Relaxed crystal structures

Zr3Tl2B4 (C2/m), relaxed in r2SCAN:
{"group": "C2/m", "cell": {"a": 5.613, "b": 3.22, "c": 14.747, "beta": 85.23}, "sites": [["Zr", "2a", 0, 0, 0], ["Zr", "4i", -0.0513, 0, 0.2353], ["B", "4i", 0.3069, 0, 0.1201], ["B", "4i", 0.6407, 0, 0.1201], ["Tl", "4i", 0.2538, 0, 0.4079]]}

Zr3B4Bi2 (P-6m2), relaxed in r2SCAN:
{"group": "P-6m2", "cell": {"a": 3.253, "c": 16.396}, "sites": [["Zr", "1a", 0, 0, 0], ["Zr", "2g", 0, 0, 0.2103], ["B", "2h", "1/3", "2/3", 0.107], ["B", "2i", "2/3", "1/3", 0.1076], ["Bi", "2h", "1/3", "2/3", 0.3671]]}

Zr3Pb2B4 (P-6m2), relaxed in r2SCAN:
{"group": "P-6m2", "cell": {"a": 3.239, "c": 15.288}, "sites": [["Zr", "1a", 0, 0, 0], ["Zr", "2g", 0, 0, 0.2255], ["B", "2h", "1/3", "2/3", 0.1152], ["B", "2i", "2/3", "1/3", 0.1154], ["Pb", "2h", "1/3", "2/3", 0.3949]]}

Zr3PbB5 (P-6m2), relaxed in r2SCAN:
{"group": "P-6m2", "cell": {"a": 3.202, "c": 26.123}, "sites": [["Zr", "2g", 0, 0, 0.0673], ["Zr", "2g", 0, 0, 0.203], ["Zr", "2g", 0, 0, 0.3352], ["B", "1c", "1/3", "2/3", 0], ["B", "1e", "2/3", "1/3", 0], ["B", "2h", "1/3", "2/3", 0.1352], ["B", "2i", "2/3", "1/3", 0.1352], ["B", "2h", "1/3", "2/3", 0.2705], ["B", "2i", "2/3", "1/3", 0.2707], ["Pb", "2h", "1/3", "2/3", 0.4365]]}

Zr5Pb2B8 (P-6m2), relaxed in r2SCAN:
{"group": "P-6m2", "cell": {"a": 3.208, "c": 22.537}, "sites": [["Zr", "1a", 0, 0, 0], ["Zr", "2g", 0, 0, 0.1568], ["Zr", "2g", 0, 0, 0.3102], ["B", "2h", "1/3", "2/3", 0.0784], ["B", "2i", "2/3", "1/3", 0.0784], ["B", "2h", "1/3", "2/3", 0.235], ["B", "2i", "2/3", "1/3", 0.2352], ["Pb", "2h", "1/3", "2/3", 0.427]]}

Zr5B8Sb2 (P-6m2), relaxed in r2SCAN:
{"group": "P-6m2", "cell": {"a": 3.196, "c": 23.45}, "sites": [["Zr", "1a", 0, 0, 0], ["Zr", "2g", 0, 0, 0.1509], ["Zr", "2g", 0, 0, 0.2993], ["B", "2h", "1/3", "2/3", 0.0755], ["B", "2i", "2/3", "1/3", 0.0755], ["B", "2h", "1/3", "2/3", 0.2263], ["B", "2i", "2/3", "1/3", 0.2267], ["Sb", "2h", "1/3", "2/3", 0.4058]]}

Zr5Pb2B8 (R-3m), relaxed in r2SCAN:
{"group": "R-3m", "cell": {"a": 3.207, "c": 68.002}, "sites": [["Zr", "3a", 0, 0, 0], ["Zr", "6c", 0, 0, 0.052], ["Zr", "6c", 0, 0, 0.1028], ["B", "6c", 0, 0, 0.3593], ["B", "6c", 0, 0, 0.3074], ["B", "6c", 0, 0, 0.4113], ["B", "6c", 0, 0, 0.2554], ["Pb", "6c", 0, 0, 0.4752]]}

Zr5Pb2B8 (P3m1), relaxed in r2SCAN:
{"group": "P3m1", "cell": {"a": 3.221, "c": 22.124}, "sites": [["Zr", "1a", 0, 0, 0], ["Zr", "1a", 0, 0, 0.1559], ["Zr", "1a", 0, 0, 0.3164], ["Zr", "1a", 0, 0, 0.6173], ["Zr", "1a", 0, 0, 0.7695], ["B", "1b", "1/3", "2/3", 0.0763], ["B", "1c", "2/3", "1/3", 0.0761], ["B", "1b", "1/3", "2/3", 0.2358], ["B", "1c", "2/3", "1/3", 0.2352], ["B", "1b", "1/3", "2/3", 0.3941], ["B", "1c", "2/3", "1/3", 0.3897], ["B", "1b", "1/3", "2/3", 0.6935], ["B", "1c", "2/3", "1/3", 0.6933], ["Pb", "1b", "1/3", "2/3", 0.5031], ["Pb", "1c", "2/3", "1/3", 0.8848]]}

Zr5Pb2B8 (P-3m1), relaxed in r2SCAN:
{"group": "P-3m1", "cell": {"a": 3.209, "c": 22.621}, "sites": [["Zr", "1a", 0, 0, 0], ["Zr", "2c", 0, 0, 0.1562], ["Zr", "2c", 0, 0, 0.3089], ["B", "2d", "1/3", "2/3", 0.078], ["B", "2d", "1/3", "2/3", 0.9219], ["B", "2d", "1/3", "2/3", 0.2341], ["B", "2d", "1/3", "2/3", 0.7656], ["Pb", "2d", "1/3", "2/3", 0.4274]]}
